Relaxed surfaces of RbCs2Al2AsSe3 (Pnma)

Miller indices refer to the conventional cell with roughly a = 7.8 Å, b = 11.9 Å, c = 12.8 Å. A slab's termination, or an adsorbate's site, needn't be the most stable one. Unless it was free, the lattice is the bulk crystal's, which may come from another functional.

A (101) slab (16 Al, 8 As, 16 Cs, 8 Rb and 24 Se atoms), relaxed in r2SCAN+rVV10:
72
Lattice="11.6989 0 0 0 15.0356 0 0 0 29.027" pbc="T T F"
Cs 0.79 2.996 8.443
Cs 5.059 2.996 8.443
Rb 2.925 11.927 8.744
As 2.925 0.194 8.923
As 2.925 8.431 9.42
Cs 6.501 9.871 9.372
Cs 11.048 9.871 9.372
Se 8.774 12.951 9.501
Se 6.533 6.172 9.586
Se 11.015 6.172 9.586
Rb 8.774 3.533 9.99
Al 1.483 6.8 10.459
Al 4.366 6.8 10.459
Se 2.925 4.833 10.589
Al 1.476 14.931 10.826
Al 4.373 14.931 10.826
Se 6.555 0.943 10.96
Se 10.993 0.943 10.96
Se 0.707 12.624 11.337
Se 5.142 12.624 11.337
Al 7.352 13.645 11.333
Al 10.196 13.645 11.333
Se 8.774 8.686 11.726
Al 7.329 6.724 11.848
Al 10.219 6.724 11.848
Rb 2.925 10.142 12.412
Se 2.925 0.621 12.649
Se 0.685 7.335 12.753
Se 5.164 7.335 12.753
As 8.774 5.127 12.941
Cs 0.782 3.54 13.112
Cs 5.068 3.54 13.112
As 8.774 13.364 13.269
Rb 8.774 1.742 13.603
Cs 6.618 10.425 14.16
Cs 10.931 10.425 14.16
Cs 0.768 14 14.867
Cs 5.081 14 14.867
Rb 2.925 7.647 15.424
As 2.925 11.061 15.759
Cs 6.631 5.849 15.915
Cs 10.917 5.849 15.915
As 2.925 4.262 16.086
Se 6.534 2.054 16.274
Se 11.014 2.054 16.274
Se 8.774 8.768 16.378
Rb 8.774 14.283 16.615
Al 1.48 2.665 17.179
Al 4.37 2.665 17.179
Se 2.925 0.703 17.301
Al 1.503 10.78 17.694
Al 4.347 10.78 17.694
Se 6.557 11.801 17.69
Se 10.992 11.801 17.69
Se 0.705 8.447 18.067
Se 5.144 8.447 18.067
Al 7.325 9.493 18.201
Al 10.223 9.493 18.201
Se 8.774 4.556 18.438
Al 7.333 2.589 18.568
Al 10.216 2.589 18.568
Rb 2.925 5.856 19.037
Se 0.684 3.217 19.441
Se 5.166 3.217 19.441
Se 2.925 11.474 19.526
As 8.774 0.958 19.607
Cs 0.651 14.554 19.655
Cs 5.198 14.554 19.655
As 8.774 9.195 20.104
Rb 8.774 12.498 20.283
Cs 6.64 6.393 20.584
Cs 10.909 6.393 20.584

A (001) slab (8 Al, 4 As, 8 Cs, 4 Rb and 12 Se atoms), relaxed in r2SCAN+rVV10:
36
Lattice="7.8863 0 0 0 11.6989 0 0 0 28.6583" pbc="T T F"
Rb 4.995 8.774 8.433
Se 0.542 2.925 9.159
Cs 3.225 0.697 9.51
Cs 3.225 5.153 9.51
Se 6.81 6.494 9.811
Se 6.81 11.054 9.811
As 2.322 8.774 10.545
Al 7.288 1.5 10.746
Al 7.288 4.349 10.746
Al 0.577 7.338 11.413
Al 0.577 10.211 11.413
As 5.504 2.925 11.543
Se 1.058 0.679 12.424
Se 1.058 5.171 12.424
Cs 4.572 6.643 12.9
Cs 4.572 10.905 12.9
Se 7.381 8.774 13.044
Rb 3.174 2.925 14.086
Rb 7.117 2.925 14.572
Se 3.438 8.774 15.614
Cs 0.629 6.643 15.759
Cs 0.629 10.905 15.759
Se 5.001 0.679 16.234
Se 5.001 5.171 16.234
As 1.561 2.925 17.115
Al 4.52 7.338 17.246
Al 4.52 10.211 17.246
Al 3.345 1.5 17.912
Al 3.345 4.349 17.912
As 6.265 8.774 18.113
Se 2.867 6.494 18.848
Se 2.867 11.054 18.848
Cs 7.168 0.697 19.148
Cs 7.168 5.153 19.148
Se 4.485 2.925 19.5
Rb 1.052 8.774 20.225

A (111) slab (16 Al, 8 As, 16 Cs, 8 Rb and 24 Se atoms), relaxed in r2SCAN+rVV10 with the first 22 atoms held:
72
Lattice="14.1088 0 0 4.4082 14.3749 0 0 0 27.7085" pbc="T T F"
Se 11.817 5.734 11.918
Al 13.646 7.217 12.515
Cs 2.947 9.543 12.565
Se 9.683 9.018 12.663
Al 11.441 0.672 12.843
Se 15.714 5.994 12.822
Cs 8.477 5.428 13.001
Cs 8.72 12.549 13.131
Rb 12.551 11.052 13.411
Se 9.613 2.026 13.695
Se 15.592 12.736 13.694
Se 13.51 1.14 14.014
Se 5.38 11.85 14.013
Rb 2.442 2.824 14.297
Cs 6.273 1.327 14.578
Cs 6.516 8.448 14.707
Se 13.387 7.882 14.886
Al 17.66 13.204 14.865
Se 5.31 4.858 15.046
Cs 12.047 4.333 15.144
Al 15.456 6.659 15.194
Se 3.176 8.143 15.791
Se 5.483 1.052 8.04
Rb 6.061 4.897 8.094
Se 2.752 4.032 8.476
Cs 10.75 11.46 8.8
Cs 10.535 4.255 8.979
Al 3.715 2.095 9.21
Cs 16.214 7.414 9.164
Se 9.838 7.859 9.156
Se 3.647 10.639 9.171
Al 5.599 9.697 9.859
Se 7.544 11.032 9.974
Rb 14.898 12.162 10.159
Al 6.019 1.119 10.408
As 11.29 1.044 10.471
Se 7.521 3.064 10.586
Al 8.223 8.791 10.689
As 6.098 7.601 10.787
Cs 5.013 13.57 10.843
As 13.468 8.986 10.888
Cs 14.282 3.228 10.971
Al 11.292 7.981 11.058
Se 11.924 13.855 11.35
As 3.811 1.352 11.444
Al 9.099 1.403 11.395
Rb 4.554 4.775 11.727
Rb 10.439 9.102 15.982
Al 5.894 12.473 16.314
As 11.182 12.524 16.265
Se 3.069 0.021 16.359
Al 3.701 5.895 16.651
Cs 14.82 10.648 16.737
As 1.525 4.89 16.821
Cs 9.98 0.306 16.866
As 8.895 6.275 16.921
Al 6.77 5.085 17.02
Se 7.472 10.812 17.122
As 17.812 12.832 17.237
Al 8.974 12.757 17.301
Rb 14.204 1.714 17.55
Se 7.449 2.844 17.734
Al 9.394 4.179 17.849
Se 11.346 3.237 18.537
Cs 12.887 6.462 18.545
Al 11.278 11.781 18.499
Se 5.155 6.017 18.553
Cs 4.458 9.621 18.73
Cs 4.243 2.416 18.909
Se 12.241 9.844 19.232
Rb 8.932 8.979 19.615
Se 9.51 12.824 19.669

A (013) slab (24 Al, 12 As, 24 Cs, 12 Rb and 36 Se atoms), relaxed in r2SCAN+rVV10:
108
Lattice="7.8863 0 0 0 37.3584 0 0 0 27.3332" pbc="T T F"
Cs 0.857 4.196 8.028
Cs 3.087 22.875 8.028
As 1.716 0.689 8.343
Se 5.165 2.999 8.273
As 2.227 19.368 8.343
Se 6.664 21.678 8.273
Se 3.472 6.635 8.75
Se 0.471 25.314 8.75
Se 1.013 15.318 8.944
Se 2.93 33.997 8.944
Cs 4.599 16.764 9.218
Al 0.946 17.625 9.162
Cs 7.231 35.443 9.218
Al 2.997 36.304 9.162
Al 3.541 1.745 9.535
Rb 3.261 12.811 9.495
Al 0.402 20.424 9.535
Rb 0.682 31.49 9.495
Al 4.637 4.762 9.787
Cs 0.721 8.492 9.795
Al 7.192 23.442 9.787
Cs 3.222 27.171 9.795
Rb 7.109 12.637 10.138
Rb 4.72 31.316 10.138
Se 5.051 9.909 10.547
Se 6.778 28.588 10.547
Al 4.609 7.492 10.683
Se 7.218 18.505 10.684
Al 7.221 26.171 10.683
Se 4.611 37.184 10.684
As 6.404 5.915 11.007
As 5.426 24.594 11.007
Cs 7.371 2.028 11.08
Cs 4.459 20.707 11.08
Se 2.995 3.487 11.165
Se 0.948 22.166 11.165
As 1.658 11.645 12.166
Se 4.954 14.178 12.17
As 2.285 30.324 12.166
Se 6.875 32.857 12.17
Al 3.458 10.04 12.428
Al 0.485 28.719 12.428
Cs 0.593 15.639 12.479
Cs 3.35 34.318 12.479
Se 2.985 7.69 12.578
Se 0.958 26.369 12.578
Se 3.356 17.714 12.886
Se 0.587 36.393 12.886
Rb 0.861 5.026 13.443
Rb 3.082 23.706 13.443
Cs 7.29 8.852 13.5
Al 3.383 12.737 13.457
Cs 4.54 27.532 13.5
Al 0.56 31.417 13.457
Cs 3.346 1.054 13.833
Cs 0.597 19.733 13.833
Rb 4.805 4.88 13.89
Al 4.503 15.848 13.876
Rb 7.025 23.559 13.89
Al 7.326 34.527 13.876
Se 4.53 10.872 14.447
Se 7.3 29.551 14.447
Se 6.928 2.216 14.756
Se 4.901 20.895 14.756
Cs 7.293 12.947 14.854
Al 4.429 18.545 14.905
Cs 4.536 31.626 14.854
Al 7.401 37.225 14.905
Se 2.932 14.407 15.164
As 6.229 16.94 15.167
Se 1.011 33.086 15.164
As 5.601 35.619 15.167
Se 6.939 6.419 16.168
Se 4.891 25.098 16.168
As 2.46 3.991 16.326
Cs 3.427 7.878 16.253
As 1.483 22.67 16.326
Cs 0.516 26.557 16.253
Al 0.665 2.414 16.65
Se 0.668 10.08 16.649
Al 3.278 21.093 16.65
Se 3.275 28.76 16.649
Se 1.108 -0.003 16.786
Se 2.835 18.677 16.786
Rb 0.777 15.948 17.195
Rb 3.166 34.627 17.195
Cs 4.664 1.414 17.538
Al 0.694 5.144 17.546
Cs 7.166 20.094 17.538
Al 3.249 23.823 17.546
Al 7.484 8.161 17.798
Rb 4.625 15.774 17.838
Al 4.345 26.84 17.798
Rb 7.204 34.453 17.838
Cs 3.288 11.821 18.115
Cs 0.655 30.501 18.115
Al 6.94 10.96 18.172
Al 4.89 29.639 18.172
Se 6.873 13.267 18.389
Se 4.956 31.947 18.389
Se 7.415 3.271 18.583
Se 4.414 21.95 18.583
As 5.659 9.217 18.99
As 6.17 27.897 18.99
Se 1.222 6.907 19.06
Se 2.721 25.586 19.06
Cs 4.8 5.71 19.306
Cs 7.03 24.389 19.306

A (111) slab (16 Al, 8 As, 16 Cs, 8 Rb and 24 Se atoms), relaxed in r2SCAN+rVV10 with the first 34 atoms held:
72
Lattice="14.1088 0 0 4.4082 14.3749 0 0 0 30.6062" pbc="T T F"
Cs 5.151 13.644 12.437
Al 11.264 7.947 12.534
Al 9.059 1.403 12.862
As 3.756 1.478 12.87
Se 11.887 13.872 12.919
Rb 4.646 4.778 13.072
Se 11.817 5.734 13.366
Al 13.646 7.217 13.964
Cs 2.947 9.543 14.013
Se 9.683 9.018 14.111
Al 11.441 0.672 14.292
Se 15.714 5.994 14.271
Cs 8.477 5.428 14.45
Cs 8.72 12.549 14.58
Rb 12.551 11.052 14.86
Se 9.613 2.026 15.144
Se 15.592 12.736 15.143
Se 13.51 1.14 15.463
Se 5.38 11.85 15.462
Rb 2.442 2.824 15.746
Cs 6.273 1.327 16.027
Cs 6.516 8.448 16.156
Se 13.387 7.882 16.335
Al 17.66 13.204 16.314
Se 5.31 4.858 16.495
Cs 12.047 4.333 16.593
Al 15.456 6.659 16.643
Se 3.176 8.143 17.24
Rb 10.347 9.099 17.534
Se 3.106 0.004 17.687
As 11.237 12.398 17.736
Al 5.934 12.473 17.744
Al 3.729 5.929 18.072
Cs 9.842 0.232 18.169
Cs 6.277 12.605 8.378
Se 1.421 1.471 9.462
Se 5.395 0.45 9.577
Rb 6.971 5.881 9.88
Cs 10.776 4.111 10.406
Se 3.85 10.848 10.448
Cs 11.073 11.271 10.449
Al 3.392 1.235 10.554
Se 9.729 7.732 10.647
Se 7.691 11.062 11.309
Al 5.65 9.829 11.352
Rb 15.014 12.078 11.64
As 11.244 0.997 11.929
Al 5.955 1.077 11.857
Se 7.497 3.02 11.858
Al 8.227 8.836 12.194
As 13.411 8.966 12.305
Cs 14.299 3.213 12.374
As 6.053 7.819 12.48
As 8.94 6.057 18.126
Cs 14.803 10.663 18.233
As 1.582 4.91 18.301
Al 6.766 5.04 18.412
Se 7.496 10.857 18.748
Al 9.038 12.799 18.749
As 17.858 12.879 18.677
Rb 14.088 1.798 18.966
Se 7.302 2.814 19.297
Al 9.343 4.047 19.254
Se 5.264 6.144 19.96
Al 11.601 12.641 20.052
Cs 3.92 2.605 20.157
Se 11.143 3.028 20.158
Cs 4.217 9.765 20.201
Rb 8.022 7.996 20.726
Se 9.598 13.426 21.029
Se 13.572 12.405 21.144
Cs 8.716 1.271 22.228

A (101) slab (24 Al, 12 As, 24 Cs, 12 Rb and 36 Se atoms), relaxed in r2SCAN+rVV10 with the first 42 atoms held:
108
Lattice="11.6989 0 0 0 15.0356 0 0 0 35.7415" pbc="T T F"
Rb 8.774 1.793 13.62
Cs 6.622 10.418 14.123
Cs 10.927 10.418 14.123
Cs 0.772 14.007 14.904
Cs 5.077 14.007 14.904
Rb 2.925 7.596 15.407
As 2.925 11.011 15.641
Cs 6.622 5.851 15.941
Cs 10.927 5.851 15.941
As 2.925 4.228 16.093
Se 6.541 2.065 16.284
Se 11.008 2.065 16.284
Se 8.774 8.771 16.376
Rb 8.774 14.315 16.703
Al 1.488 2.627 17.181
Al 4.361 2.627 17.181
Se 2.925 0.673 17.316
Al 1.488 10.76 17.559
Al 4.361 10.76 17.559
Se 6.541 11.814 17.659
Se 11.008 11.814 17.659
Se 0.691 8.475 18.083
Se 5.158 8.475 18.083
Al 7.338 9.528 18.182
Al 10.21 9.528 18.182
Se 8.774 4.58 18.425
Al 7.338 2.625 18.561
Al 10.21 2.625 18.561
Rb 2.925 5.973 19.039
Se 2.925 11.518 19.366
Se 0.691 3.188 19.457
Se 5.158 3.188 19.457
As 8.774 1.025 19.648
Cs 0.772 14.437 19.801
Cs 5.077 14.437 19.801
As 8.774 9.277 20.101
Rb 8.774 12.693 20.334
Cs 6.622 6.281 20.837
Cs 10.927 6.281 20.837
Cs 0.772 9.871 21.619
Cs 5.077 9.871 21.619
Rb 2.925 3.459 22.121
Cs 0.787 2.989 8.444
Cs 5.063 2.989 8.444
Rb 2.925 11.941 8.758
As 2.925 0.201 8.942
As 2.925 8.413 9.384
Cs 6.498 9.881 9.363
Cs 11.05 9.881 9.363
Se 8.774 12.955 9.536
Se 6.537 6.172 9.579
Se 11.011 6.172 9.579
Rb 8.774 3.533 10.002
Al 1.483 6.795 10.443
Al 4.366 6.795 10.443
Se 2.925 4.829 10.586
Al 1.476 14.937 10.845
Al 4.374 14.937 10.845
Se 6.553 0.953 10.978
Se 10.995 0.953 10.978
Se 0.704 12.631 11.356
Se 5.146 12.631 11.356
Al 7.354 13.659 11.367
Al 10.195 13.659 11.367
Se 8.774 8.692 11.705
Al 7.328 6.731 11.84
Al 10.22 6.731 11.84
Rb 2.925 10.126 12.353
Se 2.925 0.624 12.669
Se 0.69 7.337 12.739
Se 5.16 7.337 12.739
As 8.774 5.148 12.948
Cs 0.783 3.546 13.119
Cs 5.066 3.546 13.119
As 8.774 13.394 13.307
As 2.925 6.894 22.434
Cs 6.633 1.706 22.623
Cs 10.916 1.706 22.623
As 2.925 0.105 22.793
Se 6.539 12.951 23.002
Se 11.009 12.951 23.002
Se 8.774 4.629 23.073
Rb 8.774 10.163 23.388
Al 1.479 13.558 23.901
Al 4.371 13.558 23.901
Se 2.925 11.596 24.036
Al 1.504 6.629 24.375
Al 4.345 6.629 24.375
Se 6.553 7.657 24.386
Se 10.995 7.657 24.386
Se 0.704 4.299 24.763
Se 5.146 4.299 24.763
Al 7.325 5.351 24.896
Al 10.223 5.351 24.896
Se 8.774 0.424 25.155
Al 7.333 13.494 25.298
Al 10.216 13.494 25.298
Rb 2.925 1.719 25.739
Se 2.925 7.333 26.205
Se 0.688 14.117 26.163
Se 5.162 14.117 26.163
Cs 0.649 10.407 26.379
Cs 5.201 10.407 26.379
As 8.774 11.875 26.358
As 8.774 5.052 26.799
Rb 8.774 8.347 26.984
Cs 6.636 2.263 27.297
Cs 10.912 2.263 27.297
